Relaxed point defects in Sn3GeO8 (Immm)

Each is one defect in a periodic cell, named by the atoms that it adds and removes. Nearby atoms may have rearranged, and its site needn't be the most stable one. Unless it was free, the lattice is the bulk crystal's, which may come from another functional.

One interstitial Br atom (BrGe8O64Sn24, charge -1), loosely relaxed in r2SCAN:
97
Lattice="6.2383 6.609 -6.6272 6.2383 6.609 6.6272 6.2383 -6.609 -6.6272" pbc="T T T"
Sn 10.932 -0.006 -9.983
O 12.505 1.33 -10.012
O 11.06 3.165 -8.748
O 13.939 3.326 -8.713
O 7.879 -0.044 -7.922
O 10.837 -0.048 -7.922
Br 9.312 4.919 -7.7
O 9.361 1.851 -6.785
Ge 9.359 -0.008 -6.684
Sn 12.49 0.042 -6.679
O 12.512 2.021 -6.71
O 6.294 4.633 -6.661
O 12.42 4.638 -6.665
O 15.593 4.693 -6.66
O 6.225 -4.546 -6.59
Sn 7.751 -3.203 -6.618
O 9.355 -1.903 -6.63
Sn 14.025 3.361 -6.643
Sn 7.792 3.203 -6.51
Sn 10.92 3.219 -6.523
O 7.882 0.027 -5.42
O 10.836 0.017 -5.418
O 9.36 4.014 -5.436
O 10.784 6.645 -5.429
O 14.126 6.608 -5.424
O 17.066 6.605 -5.423
O 7.93 6.652 -5.427
O 4.794 -3.304 -4.605
O 7.685 -3.244 -4.564
O 4.758 3.32 -4.57
O 13.961 3.318 -4.571
O 7.466 3.059 -4.497
O 11.254 3.071 -4.503
Sn 9.363 3.333 -3.5
Sn 4.665 0.018 -3.372
O 9.362 1.323 -3.351
O 15.595 5.318 -3.35
Sn 14.024 6.61 -3.355
O 9.36 7.941 -3.393
O 12.444 7.936 -3.399
O 15.6 7.882 -3.394
Ge 6.233 -3.311 -3.331
Sn 9.358 -3.275 -3.32
O 6.216 -1.338 -3.299
O 9.358 -1.27 -3.349
Sn 7.793 0.037 -3.347
Sn 10.928 0.03 -3.346
O 6.202 1.317 -3.25
O 12.513 1.316 -3.262
Ge 6.199 3.284 -3.26
Ge 12.519 3.285 -3.264
Sn 15.598 3.324 -3.347
O 6.255 5.263 -3.349
O 12.466 5.264 -3.347
Sn 7.815 6.611 -3.338
Sn 10.901 6.606 -3.339
O 9.357 5.328 -3.184
O 7.715 3.323 -2.086
O 11.005 3.323 -2.085
O 4.757 3.353 -2.053
O 13.96 3.352 -2.055
O 13.893 9.737 -2.128
O 11.015 9.933 -2.086
O 7.909 0.027 -1.275
O 10.808 0.025 -1.274
O 1.612 0.439 -1.292
O 4.621 0.395 -1.293
O 7.913 6.663 -1.279
O 10.803 6.66 -1.28
Sn 6.232 0.054 -0.054
Sn 12.485 0.052 -0.053
Sn 12.465 6.648 -0.053
O 12.434 8.627 -0.079
Ge 9.358 0.029 -0.027
Ge 3.121 0.373 0.01
O 9.359 1.972 0.01
O 6.246 2.064 0.028
Sn 7.818 3.336 -0.048
Sn 10.898 3.337 -0.047
Sn 4.727 3.417 0.011
O 6.284 4.666 -0.024
O 9.358 4.697 -0.009
O 12.436 4.663 -0.022
Ge 9.359 6.663 -0.03
O 9.358 8.628 -0.041
Sn 10.924 9.974 -0.016
O 3.125 2.17 0.125
O 7.89 6.703 1.194
O 10.828 6.701 1.193
O 7.685 3.306 2.018
O 4.795 3.373 2.065
O 9.36 5.315 2.939
Sn 9.358 3.27 3.234
Ge 6.246 3.293 3.297
O 6.272 5.269 3.342
Sn 7.818 6.634 3.258
O 9.363 7.937 3.256

One interstitial Br atom (BrGe8O64Sn24, charge +1), loosely relaxed in r2SCAN:
97
Lattice="6.2383 6.609 -6.6272 6.2383 6.609 6.6272 6.2383 -6.609 -6.6272" pbc="T T T"
Sn 12.477 0.005 -13.243
Sn 9.366 -3.281 -9.89
Sn 10.863 0.098 -9.948
O 12.477 1.389 -9.894
Sn 9.324 3.282 -9.898
Ge 12.477 3.256 -9.905
O 10.988 3.302 -8.662
O 13.966 3.302 -8.662
O 7.896 -0.026 -7.894
O 10.814 0.011 -7.88
Ge 9.358 0.005 -6.651
Sn 7.796 -3.319 -6.604
O 6.239 -2.016 -6.574
O 9.327 -1.937 -6.568
Sn 12.477 0.034 -6.61
O 6.238 1.988 -6.62
O 9.325 1.952 -6.623
O 12.477 2.012 -6.643
Sn 7.778 3.3 -6.582
Sn 10.895 3.282 -6.594
Sn 14.059 3.282 -6.594
Sn 12.477 6.508 -6.591
O 12.477 4.542 -6.516
O 6.239 4.618 -6.528
O 9.331 4.629 -6.529
O 15.624 4.63 -6.53
O 7.947 -0.069 -5.433
O 10.806 0.055 -5.38
O 7.929 6.709 -5.392
O 10.83 6.686 -5.398
O 14.125 6.684 -5.398
O 17.025 6.71 -5.392
O 4.752 -3.336 -4.53
O 7.724 -3.335 -4.529
O 10.999 3.241 -4.527
O 13.954 3.242 -4.527
O 4.828 3.323 -4.476
O 7.648 3.322 -4.477
O 6.238 0.948 -3.965
O 6.238 5.508 -3.501
O 9.474 -1.355 -3.371
Sn 4.609 -0.229 -3.398
Sn 7.868 -0.229 -3.399
O 12.477 5.242 -3.378
O 9.372 5.345 -3.42
O 15.583 5.344 -3.42
O 6.239 -1.474 -3.271
Sn 10.922 0.059 -3.309
O 12.477 1.377 -3.266
Sn 9.348 3.328 -3.263
Ge 12.477 3.311 -3.303
Ge 6.239 3.751 -3.305
Sn 10.943 6.6 -3.321
Sn 14.01 6.599 -3.321
Sn 7.853 6.707 -3.321
O 9.419 7.926 -3.273
O 15.535 7.926 -3.273
O 12.477 7.952 -3.284
Sn 9.392 9.891 -3.271
Ge 12.477 9.94 -3.279
O 3.207 1.286 -3.249
O 9.271 1.286 -3.248
Br 6.239 1.648 -2.231
O 11.023 3.339 -2.049
O 13.931 3.34 -2.048
O 4.732 3.778 -2.005
O 7.744 3.778 -2.005
O 11.046 9.943 -2.031
O 13.908 9.943 -2.031
O 7.901 6.622 -1.252
O 10.819 6.585 -1.266
O 4.547 -0.228 -1.247
O 7.931 -0.229 -1.247
O 1.663 -0.024 -1.244
O 10.814 -0.024 -1.244
O 3.171 1.982 -0.096
O 6.239 2.041 -0.135
O 9.305 1.982 -0.097
Ge 3.121 -0.01 -0.011
Ge 9.356 -0.01 -0.011
O 12.477 1.999 -0.01
Sn 10.919 3.29 0.023
Ge 9.358 6.614 -0.023
Sn 12.477 6.594 -0.009
O 9.39 8.561 0.006
Sn 10.937 9.909 0.045
Sn 4.655 3.412 0.057
Sn 7.822 3.412 0.057
O 6.238 4.652 0.138
O 9.389 4.672 0.057
O 10.769 6.538 1.194
O 7.91 6.662 1.247
O 4.806 3.251 2.089
O 7.671 3.252 2.089
O 6.239 5.302 3.297
O 9.241 5.254 3.257
Sn 7.794 6.668 3.319

One interstitial Br atom (BrGe8O64Sn24, charge +3), loosely relaxed in r2SCAN:
97
Lattice="6.2383 6.609 -6.6272 6.2383 6.609 6.6272 6.2383 -6.609 -6.6272" pbc="T T T"
Sn 10.882 -0.011 -9.944
O 9.358 1.304 -9.902
O 12.466 1.316 -9.895
O 13.938 3.3 -8.73
O 11.008 3.39 -8.71
O 7.902 -0.009 -7.886
O 10.813 -0.007 -7.886
O 6.269 -4.586 -6.656
Sn 7.743 -3.158 -6.668
Sn 12.457 0.028 -6.651
O 9.357 1.96 -6.676
O 12.532 2.001 -6.698
O 15.596 4.674 -6.652
O 9.358 -1.903 -6.642
Ge 9.358 0.024 -6.643
Sn 7.741 3.218 -6.645
Sn 10.974 3.216 -6.644
Sn 14.052 3.335 -6.639
O 6.245 4.618 -6.582
O 12.469 4.619 -6.58
O 9.359 4.559 -6.486
O 7.906 0.041 -5.41
O 10.811 0.042 -5.41
O 14.186 6.634 -5.378
O 17.008 6.635 -5.379
Ge 9.358 7.473 -5.424
O 7.789 6.649 -5.287
O 10.927 6.652 -5.286
O 4.8 -3.37 -4.587
O 7.73 -3.385 -4.604
O 4.76 3.23 -4.572
O 13.956 3.228 -4.572
O 7.693 3.301 -4.589
O 11.023 3.297 -4.588
O 9.357 7.874 -3.611
O 6.284 -1.377 -3.472
Sn 4.727 -0.039 -3.494
Ge 6.242 -3.326 -3.351
O 9.357 -1.273 -3.37
O 6.245 1.336 -3.38
O 12.471 1.336 -3.376
O 9.358 5.323 -3.365
Sn 9.358 -3.241 -3.301
Sn 7.805 0.016 -3.338
Sn 10.91 0.016 -3.338
O 9.357 1.31 -3.323
Sn 3.12 3.252 -3.315
Ge 6.227 3.263 -3.342
Sn 9.358 3.296 -3.342
Ge 12.49 3.263 -3.342
O 6.173 5.213 -3.337
O 12.543 5.212 -3.339
O 15.597 5.268 -3.326
Sn 14.072 6.597 -3.317
O 12.489 7.926 -3.267
Sn 7.708 6.494 -3.205
Sn 11.008 6.494 -3.206
O 3.12 1.204 -3.143
O 4.78 3.279 -2.076
O 7.686 3.327 -2.103
O 11.031 3.329 -2.103
O 13.936 3.281 -2.076
O 11.018 9.907 -2.102
O 13.947 9.999 -2.083
O 1.338 -0.096 -1.409
O 4.903 -0.091 -1.408
O 7.923 -0.005 -1.27
O 10.792 -0.004 -1.27
O 7.92 6.637 -1.253
O 10.795 6.638 -1.253
Br 3.121 -0.562 -0.973
O 9.357 8.591 -0.078
O 12.423 8.61 -0.069
Sn 6.341 0.024 0.025
Ge 9.358 0.008 -0.036
Sn 12.376 0.023 0.023
O 6.21 2.023 -0.026
O 9.358 1.955 -0.043
O 3.118 2.121 -0.009
Sn 7.81 3.286 -0.031
Sn 10.907 3.286 -0.031
Sn 4.735 3.45 -0.041
O 6.31 4.656 -0.012
O 9.358 4.659 -0.026
O 12.406 4.656 -0.008
Ge 9.358 6.624 -0.034
Sn 12.497 6.637 -0.023
Sn 10.902 9.943 -0.012
O 7.91 6.687 1.157
O 10.805 6.689 1.156
O 4.748 3.226 2.023
O 7.679 3.24 2.041
O 9.358 5.29 3.06
Sn 7.752 6.57 3.134
O 6.193 5.233 3.156
Ge 6.236 3.283 3.276
Sn 9.358 3.288 3.255

One interstitial Br atom (BrGe8O64Sn24, atomic moments summing to 0.9 μB), loosely relaxed in r2SCAN:
97
Lattice="6.2383 6.609 -6.6272 6.2383 6.609 6.6272 6.2383 -6.609 -6.6272" pbc="T T T"
Sn 10.934 -0.01 -9.984
O 12.5 1.336 -10.014
O 11.052 3.147 -8.732
O 13.937 3.321 -8.711
O 7.874 -0.034 -7.92
O 10.842 -0.036 -7.92
Br 9.343 4.943 -7.651
O 9.359 1.847 -6.759
Ge 9.358 -0.024 -6.681
O 12.552 1.989 -6.667
O 6.306 4.619 -6.671
O 12.41 4.621 -6.672
O 15.596 4.69 -6.66
O 6.225 -4.553 -6.585
Sn 7.747 -3.2 -6.624
O 9.357 -1.904 -6.64
Sn 7.758 3.148 -6.552
Sn 10.958 3.154 -6.556
Sn 14.034 3.366 -6.643
O 9.361 4.113 -5.62
O 7.878 0.019 -5.422
O 10.839 0.016 -5.421
O 14.124 6.594 -5.423
O 17.07 6.594 -5.423
O 7.931 6.666 -5.438
O 10.786 6.664 -5.438
O 4.785 -3.278 -4.589
O 7.678 -3.234 -4.564
O 4.776 3.333 -4.57
O 13.94 3.332 -4.571
O 7.551 3.128 -4.508
O 11.166 3.128 -4.509
Sn 4.679 0.058 -3.372
O 9.359 1.32 -3.355
Sn 9.359 3.328 -3.439
O 6.264 5.265 -3.35
Sn 14.021 6.601 -3.357
O 9.359 7.942 -3.391
O 12.453 7.944 -3.39
O 15.597 7.874 -3.394
Ge 6.234 -3.305 -3.326
Sn 9.358 -3.275 -3.326
O 6.207 -1.326 -3.278
O 9.358 -1.275 -3.348
Sn 7.796 0.025 -3.347
Sn 10.922 0.023 -3.347
O 6.229 1.346 -3.302
O 12.487 1.344 -3.305
Ge 6.217 3.3 -3.277
Ge 12.5 3.3 -3.278
Sn 15.596 3.332 -3.348
O 9.357 5.322 -3.263
O 12.453 5.265 -3.35
O 15.596 5.319 -3.346
Sn 7.813 6.623 -3.347
Sn 10.903 6.62 -3.347
O 4.767 3.349 -2.062
O 7.712 3.322 -2.079
O 11.005 3.323 -2.079
O 13.949 3.348 -2.062
O 13.902 9.745 -2.106
O 11.017 9.929 -2.084
O 7.908 0.024 -1.276
O 10.809 0.024 -1.276
O 1.617 0.431 -1.304
O 4.622 0.42 -1.303
O 7.921 6.644 -1.285
O 10.795 6.643 -1.285
Sn 6.232 0.043 -0.056
Sn 12.485 0.042 -0.057
Sn 6.261 6.622 -0.051
Sn 12.454 6.621 -0.05
Ge 9.358 0.023 -0.024
Ge 3.122 0.412 0.017
O 9.358 1.958 0.021
O 6.25 2.057 0.04
Sn 7.822 3.319 -0.034
Sn 10.894 3.32 -0.034
Sn 4.73 3.413 0.004
O 6.291 4.647 -0.026
O 12.427 4.647 -0.026
O 9.358 4.676 -0.008
Ge 9.358 6.651 -0.035
O 9.358 8.62 -0.024
O 12.399 8.597 -0.038
Sn 10.92 9.976 -0.016
O 3.121 2.191 0.127
O 7.906 6.641 1.202
O 10.811 6.64 1.202
O 7.692 3.331 2.038
O 4.8 3.378 2.064
O 9.358 5.324 3.147
Sn 9.358 3.252 3.239
O 9.359 7.95 3.218
Ge 6.244 3.303 3.302
Sn 7.799 6.669 3.255
O 6.274 5.282 3.354

One interstitial Br atom (BrGe8O64Sn24, charge +2, atomic moments summing to 0.9 μB), loosely relaxed in r2SCAN:
97
Lattice="6.2383 6.609 -6.6272 6.2383 6.609 6.6272 6.2383 -6.609 -6.6272" pbc="T T T"
Sn 10.884 -0.005 -9.946
O 9.358 1.31 -9.894
O 12.464 1.324 -9.887
O 13.949 3.291 -8.73
O 11.012 3.398 -8.709
O 7.896 -0.044 -7.894
O 10.819 -0.043 -7.895
O 6.266 -4.587 -6.652
Sn 7.74 -3.155 -6.657
Sn 12.454 0.037 -6.659
O 9.357 1.908 -6.708
O 12.503 2.011 -6.703
O 9.358 -1.899 -6.636
Ge 9.358 0.023 -6.65
Sn 10.945 3.25 -6.626
Sn 7.771 3.251 -6.626
Sn 14.043 3.325 -6.638
O 6.231 4.613 -6.566
O 12.484 4.614 -6.568
O 15.596 4.665 -6.635
O 9.358 4.444 -6.285
Ge 9.358 7.361 -5.515
O 7.902 0.025 -5.411
O 10.814 0.026 -5.411
O 14.186 6.642 -5.378
O 17.007 6.643 -5.379
O 7.753 6.639 -5.283
O 10.963 6.64 -5.283
O 4.792 -3.371 -4.582
O 7.707 -3.363 -4.596
O 4.769 3.244 -4.569
O 13.947 3.245 -4.569
O 7.667 3.27 -4.557
O 11.049 3.268 -4.557
O 9.358 7.856 -3.676
O 6.282 -1.373 -3.482
Sn 4.725 -0.023 -3.496
O 9.359 -1.287 -3.372
O 6.252 1.335 -3.378
O 12.466 1.335 -3.378
Sn 9.358 3.298 -3.355
O 9.358 5.325 -3.356
Ge 6.237 -3.315 -3.343
Sn 9.358 -3.263 -3.33
Sn 7.808 0.008 -3.342
Sn 10.909 0.009 -3.342
O 3.119 1.244 -3.28
O 9.358 1.306 -3.326
Ge 6.228 3.261 -3.329
Ge 12.488 3.261 -3.329
O 6.176 5.219 -3.321
O 12.539 5.219 -3.32
O 15.596 5.277 -3.338
Sn 14.071 6.603 -3.318
O 12.491 7.933 -3.259
Sn 7.714 6.508 -3.213
Sn 11.003 6.508 -3.213
O 4.774 3.273 -2.07
O 7.693 3.328 -2.088
O 11.024 3.327 -2.088
O 13.943 3.274 -2.07
O 11.007 9.9 -2.103
O 13.943 10.008 -2.081
O 4.966 -0.107 -1.434
O 7.935 -0.011 -1.273
O 10.78 -0.011 -1.273
O 7.925 6.651 -1.258
O 10.79 6.652 -1.258
Br 3.12 -0.396 -1.063
O 9.358 8.589 -0.065
O 12.451 8.62 -0.075
Sn 6.347 0.015 0.014
Ge 9.358 0.002 -0.033
Sn 12.369 0.014 0.014
O 6.212 2.022 -0.024
O 9.358 1.954 -0.038
Sn 7.811 3.288 -0.024
Sn 10.906 3.287 -0.024
Sn 4.738 3.454 -0.03
O 6.314 4.66 -0.01
O 9.358 4.665 -0.02
O 12.402 4.66 -0.011
Ge 9.358 6.624 -0.029
Sn 12.5 6.646 -0.032
Sn 10.91 9.933 -0.011
O 3.119 2.164 0.067
O 7.9 6.684 1.15
O 10.816 6.685 1.15
O 4.771 3.245 2.032
O 7.686 3.239 2.045
O 9.358 5.299 3.043
O 6.195 5.235 3.144
Sn 7.753 6.584 3.132
Ge 6.241 3.294 3.284
Sn 9.358 3.301 3.276
Sn 9.358 9.877 3.297
O 7.511 6.495 5.193
